Relaxed surfaces of Zr5TiN6 (C2/m)

Miller indices refer to the conventional cell with roughly a = 5.6 Å, b = 9.7 Å, c = 5.6 Å, beta = 109.5°. A slab's termination, or an adsorbate's site, needn't be the most stable one. Unless it was free, the lattice is the bulk crystal's, which may come from another functional.

A (10-1) slab (24 N, 4 Ti and 20 Zr atoms), relaxed in r2SCAN with the first 24 atoms held:
48
Lattice="6.4152 0 0 0 9.6252 0 0 0 21.8858" pbc="T T F"
N 3.202 0 6.236
N 6.397 0 6.262
N 0.018 3.245 6.274
N 3.162 3.249 6.27
N 0.018 6.38 6.274
N 3.162 6.376 6.27
Zr 1.583 1.633 6.376
Zr 4.807 1.602 6.386
Zr 4.794 4.813 6.397
Zr 1.583 7.992 6.376
Zr 4.807 8.023 6.386
Ti 1.598 4.813 6.513
N 1.551 1.57 8.493
N 4.837 1.566 8.505
N 1.592 4.813 8.531
N 1.551 8.055 8.493
N 4.837 8.059 8.505
Zr 3.19 0 8.59
Ti 6.406 0 8.582
Zr 3.196 3.22 8.6
Zr 6.4 3.214 8.602
N 4.796 4.813 8.565
Zr 3.196 6.405 8.6
Zr 6.4 6.411 8.602
N 3.191 0 10.843
N 6.405 0 10.808
Zr 1.589 1.591 10.781
Zr 4.799 1.596 10.78
Zr 1.593 4.813 10.789
Ti 4.796 4.812 10.79
Zr 1.589 8.034 10.782
Zr 4.799 8.029 10.78
N 3.234 3.245 10.889
N 6.362 3.245 10.876
N 3.234 6.38 10.889
N 6.362 6.38 10.875
Ti 3.189 -0.001 12.868
Zr 6.405 0.001 12.981
Zr 3.202 3.178 13.004
Zr 6.393 3.209 12.995
Zr 3.203 6.447 13.004
Zr 6.393 6.417 12.994
N 1.623 1.565 13.111
N 4.767 1.57 13.108
N 1.584 4.813 13.142
N 4.803 4.813 13.114
N 1.624 8.062 13.111
N 4.768 8.056 13.109

A (131) slab with N added as an adsorbate (25 N, 4 Ti and 20 Zr atoms), relaxed in RPBE with the first 24 atoms held:
49
Lattice="7.2234 0 0 -2.8775 8.6779 0 0 0 21.9386" pbc="T T F"
N 4.346 1.426 6.25
N 1.456 2.875 6.228
N -1.443 4.357 6.262
N 2.944 5.785 6.258
N -0.016 7.207 6.255
N -2.86 8.628 6.269
Zr 2.181 0.676 6.386
Zr 6.5 2.152 6.399
Zr 3.635 3.631 6.397
Zr 0.699 5.066 6.421
Zr 2.223 7.923 6.397
Ti 5.068 6.488 6.521
N 2.231 0.724 8.498
N 6.464 2.134 8.514
N 3.639 3.546 8.516
N -2.152 6.495 8.529
N 2.173 7.991 8.513
Zr 1.463 2.882 8.624
Zr -1.433 4.324 8.625
N 0.733 5.044 8.589
Zr 2.901 5.766 8.628
Zr 0.02 7.212 8.622
Zr 4.35 8.659 8.626
Ti 4.35 1.433 8.666
Zr 2.138 0.771 10.813
Zr -0.686 2.217 10.829
Ti 0.735 4.957 10.841
Zr -2.098 6.439 10.812
Zr 2.179 7.936 10.804
N 4.342 1.43 10.873
Zr 3.607 3.592 10.854
N 2.897 5.762 10.935
N 0.029 7.204 10.91
N 4.345 8.65 10.912
N 1.456 2.923 10.984
N -1.402 4.327 10.973
N 0.814 5.171 12.885
Ti -2.872 8.671 12.897
Zr 4.335 1.382 13.029
N 6.453 1.926 12.978
Zr 2.931 5.811 13.043
Zr -0.018 7.227 13.017
N 2.088 0.695 13.172
N 3.622 3.592 13.229
N -2.127 6.506 13.172
N 2.21 7.936 13.166
Zr 1.322 2.909 13.432
Zr -1.307 4.261 13.424
N 0 3.613 14.788

A (131) slab with N added as an adsorbate (25 N, 4 Ti and 20 Zr atoms), relaxed in RPBE with the first 24 atoms held:
49
Lattice="7.2234 0 0 -2.8775 8.6779 0 0 0 21.9386" pbc="T T F"
N 4.346 1.426 6.25
N 1.456 2.875 6.228
N -1.443 4.357 6.262
N 2.944 5.785 6.258
N -0.016 7.207 6.255
N -2.86 8.628 6.269
Zr 2.181 0.676 6.386
Zr 6.5 2.152 6.399
Zr 3.635 3.631 6.397
Zr 0.699 5.066 6.421
Zr 2.223 7.923 6.397
Ti 5.068 6.488 6.521
N 2.231 0.724 8.498
N 6.464 2.134 8.514
N 3.639 3.546 8.516
N -2.152 6.495 8.529
N 2.173 7.991 8.513
Zr 1.463 2.882 8.624
Zr -1.433 4.324 8.625
N 0.733 5.044 8.589
Zr 2.901 5.766 8.628
Zr 0.02 7.212 8.622
Zr 4.35 8.659 8.626
Ti 4.35 1.433 8.666
Ti 0.712 5.059 10.713
Zr 2.187 0.704 10.803
Zr -0.698 2.164 10.813
Zr 3.607 3.601 10.812
Zr -2.132 6.488 10.812
Zr 2.18 7.927 10.816
N 4.354 1.435 10.863
N -2.867 8.658 10.92
N 1.453 2.898 10.951
N -1.415 4.329 10.952
N 2.898 5.763 10.963
N 0.029 7.186 10.952
N 0.773 5.042 12.754
Ti -2.853 8.665 12.915
Zr 4.386 1.414 13.021
Zr 1.438 2.857 13.112
Zr -1.395 4.335 13.127
Zr 2.91 5.801 13.122
Zr -0.01 7.196 13.123
N 2.139 0.687 13.171
N -0.694 2.106 13.171
N 3.652 3.603 13.217
N 5.043 6.536 13.16
N 2.213 7.951 13.18
N 0.641 5.072 14.18

A (131) slab with N added as an adsorbate (25 N, 4 Ti and 20 Zr atoms), relaxed in RPBE with the first 24 atoms held:
49
Lattice="7.2234 0 0 -2.8775 8.6779 0 0 0 21.9386" pbc="T T F"
N 4.346 1.426 6.25
N 1.456 2.875 6.228
N -1.443 4.357 6.262
N 2.944 5.785 6.258
N -0.016 7.207 6.255
N -2.86 8.628 6.269
Zr 2.181 0.676 6.386
Zr 6.5 2.152 6.399
Zr 3.635 3.631 6.397
Zr 0.699 5.066 6.421
Zr 2.223 7.923 6.397
Ti 5.068 6.488 6.521
N 2.231 0.724 8.498
N 6.464 2.134 8.514
N 3.639 3.546 8.516
N -2.152 6.495 8.529
N 2.173 7.991 8.513
Zr 1.463 2.882 8.624
Zr -1.433 4.324 8.625
N 0.733 5.044 8.589
Zr 2.901 5.766 8.628
Zr 0.02 7.212 8.622
Zr 4.35 8.659 8.626
Ti 4.35 1.433 8.666
Zr 2.17 0.734 10.8
Zr -0.704 2.174 10.794
Zr 3.62 3.603 10.814
Ti 0.714 4.963 10.757
Zr -2.127 6.483 10.813
Zr 2.183 7.933 10.808
N 4.35 1.432 10.853
N 0.031 7.19 10.936
N -2.87 8.664 10.909
N 1.456 2.918 10.951
N -1.393 4.339 10.95
N 2.873 5.761 10.953
Ti 0.001 0.007 12.901
Zr 4.382 1.405 13.01
N 0.785 5.124 12.953
Zr -0.038 7.294 13.047
N 6.502 2.067 13.106
Zr 1.419 2.858 13.146
Zr -1.378 4.301 13.149
Zr 2.974 5.845 13.06
N 2.125 0.722 13.193
N 3.651 3.622 13.193
N -2.133 6.527 13.174
N 2.216 7.952 13.188
N 0.492 4.529 14.275

A (131) slab (24 N, 4 Ti and 20 Zr atoms), relaxed in RPBE with the first 24 atoms held:
48
Lattice="7.2234 0 0 -2.8775 8.6779 0 0 0 21.9386" pbc="T T F"
N 4.346 1.426 6.25
N 1.456 2.875 6.228
N -1.443 4.357 6.262
N 2.944 5.785 6.258
N -0.016 7.207 6.255
N -2.86 8.628 6.269
Zr 2.181 0.676 6.386
Zr 6.5 2.152 6.399
Zr 3.635 3.631 6.397
Zr 0.699 5.066 6.421
Zr 2.223 7.923 6.397
Ti 5.068 6.488 6.521
N 2.231 0.724 8.498
N 6.464 2.134 8.514
N 3.639 3.546 8.516
N -2.152 6.495 8.529
N 2.173 7.991 8.513
Zr 1.463 2.882 8.624
Zr -1.433 4.324 8.625
N 0.733 5.044 8.589
Zr 2.901 5.766 8.628
Zr 0.02 7.212 8.622
Zr 4.35 8.659 8.626
Ti 4.35 1.433 8.666
Zr 2.182 0.712 10.805
Zr -0.709 2.153 10.81
Zr 3.617 3.594 10.811
Ti 0.733 5.04 10.765
Zr -2.143 6.493 10.81
Zr 2.184 7.94 10.812
N 4.348 1.43 10.85
N 1.444 2.927 10.922
N -1.383 4.339 10.925
N 2.853 5.753 10.94
N 0.031 7.168 10.923
N -2.867 8.659 10.908
Ti -2.862 8.663 12.911
Zr 4.383 1.411 13.015
Zr 1.445 2.846 13.039
Zr -1.415 4.325 13.036
Zr 2.901 5.801 13.049
Zr -0.017 7.234 13.037
N 2.138 0.694 13.178
N -0.699 2.119 13.169
N 3.628 3.601 13.206
N 0.739 5.054 13.186
N -2.158 6.527 13.165
N 2.219 7.947 13.18

A (10-1) slab with N added as an adsorbate (25 N, 4 Ti and 20 Zr atoms), relaxed in RPBE with the first 24 atoms held:
49
Lattice="6.4634 0 0 0 9.6976 0 0 0 21.933" pbc="T T F"
N 3.226 0 6.222
N 6.444 0 6.249
N 0.015 3.266 6.259
N 3.188 3.269 6.256
N 0.015 6.432 6.259
N 3.188 6.428 6.256
Zr 1.595 1.646 6.384
Zr 4.842 1.613 6.391
Zr 4.83 4.849 6.403
Zr 1.595 8.052 6.384
Zr 4.842 8.084 6.391
Ti 1.611 4.849 6.513
N 1.565 1.586 8.518
N 4.87 1.58 8.527
N 1.565 8.112 8.518
N 4.87 8.117 8.527
Zr 3.214 0 8.598
Ti 6.452 0 8.602
Zr 3.22 3.247 8.611
Zr 6.447 3.239 8.611
N 1.604 4.849 8.551
N 4.832 4.849 8.588
Zr 3.22 6.45 8.611
Zr 6.447 6.459 8.611
Zr 1.545 1.597 10.807
Zr 4.888 1.612 10.808
Zr 1.568 4.826 10.833
Ti 4.882 4.813 10.81
Zr 1.564 8.119 10.821
Zr 4.867 8.112 10.823
N 3.254 3.27 10.907
N 6.415 6.434 10.939
N 3.213 9.696 10.874
N 6.449 9.695 10.892
N 6.418 3.261 10.955
N 3.249 6.44 10.954
Ti 3.212 0.037 12.874
N 1.8 1.536 12.963
N 4.65 1.536 12.967
Zr 3.244 3.214 13.022
Zr 3.229 6.502 13.057
Zr 6.438 6.454 13.071
N 1.611 4.849 13.21
N 4.837 4.849 13.206
N 1.638 8.112 13.173
N 4.809 8.105 13.174
Zr 6.457 3.102 13.42
Zr 6.454 0.156 13.479
N 6.457 1.658 14.81

A (10-1) slab with N added as an adsorbate (25 N, 4 Ti and 20 Zr atoms), relaxed in RPBE with the first 24 atoms held:
49
Lattice="6.4634 0 0 0 9.6976 0 0 0 21.933" pbc="T T F"
N 3.226 0 6.222
N 6.444 0 6.249
N 0.015 3.266 6.259
N 3.188 3.269 6.256
N 0.015 6.432 6.259
N 3.188 6.428 6.256
Zr 1.595 1.646 6.384
Zr 4.842 1.613 6.391
Zr 4.83 4.849 6.403
Zr 1.595 8.052 6.384
Zr 4.842 8.084 6.391
Ti 1.611 4.849 6.513
N 1.565 1.586 8.518
N 4.87 1.58 8.527
N 1.565 8.112 8.518
N 4.87 8.117 8.527
Zr 3.214 0 8.598
Ti 6.452 0 8.602
Zr 3.22 3.247 8.611
Zr 6.447 3.239 8.611
N 1.604 4.849 8.551
N 4.832 4.849 8.588
Zr 3.22 6.45 8.611
Zr 6.447 6.459 8.611
Zr 1.601 1.593 10.83
Zr 4.838 1.607 10.807
Zr 1.604 4.865 10.809
Ti 4.826 4.877 10.788
Zr 1.602 8.093 10.823
Zr 4.832 8.052 10.821
N 6.441 9.689 10.847
N 3.255 3.277 10.901
N 6.413 3.277 10.893
N 3.238 6.437 10.945
N 6.426 6.436 10.936
N 3.226 9.692 10.871
Ti 3.164 0.134 12.899
Zr 0.039 0.066 13.026
Zr 3.222 3.207 13.024
Zr 6.443 3.225 13.019
N 4.837 4.792 13.077
Zr 6.406 6.451 13.145
N 1.623 8.122 13.137
N 4.782 8.206 13.084
N 1.637 1.599 13.226
N 4.797 1.592 13.15
N 1.595 4.878 13.203
Zr 3.251 6.479 13.162
N 4.846 7.438 14.314

A (10-1) slab with N added as an adsorbate (25 N, 4 Ti and 20 Zr atoms), relaxed in RPBE with the first 24 atoms held:
49
Lattice="6.4634 0 0 0 9.6976 0 0 0 21.933" pbc="T T F"
N 3.226 0 6.222
N 6.444 0 6.249
N 0.015 3.266 6.259
N 3.188 3.269 6.256
N 0.015 6.432 6.259
N 3.188 6.428 6.256
Zr 1.595 1.646 6.384
Zr 4.842 1.613 6.391
Zr 4.83 4.849 6.403
Zr 1.595 8.052 6.384
Zr 4.842 8.084 6.391
Ti 1.611 4.849 6.513
N 1.565 1.586 8.518
N 4.87 1.58 8.527
N 1.565 8.112 8.518
N 4.87 8.117 8.527
Zr 3.214 0 8.598
Ti 6.452 0 8.602
Zr 3.22 3.247 8.611
Zr 6.447 3.239 8.611
N 1.604 4.849 8.551
N 4.832 4.849 8.588
Zr 3.22 6.45 8.611
Zr 6.447 6.459 8.611
Ti 4.838 4.849 10.7
N 6.438 0 10.849
Zr 1.597 1.602 10.796
Zr 4.831 1.628 10.822
Zr 1.602 4.849 10.843
Zr 1.597 8.096 10.796
Zr 4.831 8.069 10.822
N 3.223 0 10.879
N 3.226 3.251 10.941
N 6.433 3.256 10.932
N 3.226 6.446 10.941
N 6.433 6.441 10.932
N 4.818 4.849 12.74
Ti 3.221 0 12.906
Zr 6.45 0 13.017
Zr 3.227 3.216 13.122
Zr 6.421 3.257 13.12
Zr 6.421 6.441 13.12
Zr 3.227 6.482 13.122
N 1.624 1.611 13.166
N 4.801 1.572 13.167
N 1.594 4.849 13.203
N 1.624 8.087 13.166
N 4.801 8.125 13.167
N 4.864 4.849 14.171

A (10-1) slab (24 N, 4 Ti and 20 Zr atoms), relaxed in RPBE with the first 24 atoms held:
48
Lattice="6.4634 0 0 0 9.6976 0 0 0 21.933" pbc="T T F"
N 3.226 0 6.222
N 6.444 0 6.249
N 0.015 3.266 6.259
N 3.188 3.269 6.256
N 0.015 6.432 6.259
N 3.188 6.428 6.256
Zr 1.595 1.646 6.384
Zr 4.842 1.613 6.391
Zr 4.83 4.849 6.403
Zr 1.595 8.052 6.384
Zr 4.842 8.084 6.391
Ti 1.611 4.849 6.513
N 1.565 1.586 8.518
N 4.87 1.58 8.527
N 1.565 8.112 8.518
N 4.87 8.117 8.527
Zr 3.214 0 8.598
Ti 6.452 0 8.602
Zr 3.22 3.247 8.611
Zr 6.447 3.239 8.611
N 1.604 4.849 8.551
N 4.832 4.849 8.588
Zr 3.22 6.45 8.611
Zr 6.447 6.459 8.611
N 6.451 0 10.835
Zr 1.599 1.601 10.817
Zr 4.835 1.609 10.817
Zr 1.604 4.848 10.828
Ti 4.831 4.849 10.82
Zr 1.6 8.097 10.817
Zr 4.835 8.089 10.817
N 3.215 0 10.872
N 3.254 3.265 10.911
N 6.412 3.267 10.902
N 3.254 6.432 10.911
N 6.412 6.43 10.902
Ti 3.21 0.001 12.916
Zr 6.451 0 13.024
Zr 3.224 3.202 13.044
Zr 6.439 3.233 13.037
Zr 3.224 6.496 13.044
Zr 6.439 6.464 13.037
N 1.631 1.58 13.173
N 4.804 1.585 13.171
N 1.593 4.849 13.204
N 4.838 4.849 13.176
N 1.631 8.117 13.172
N 4.804 8.112 13.17
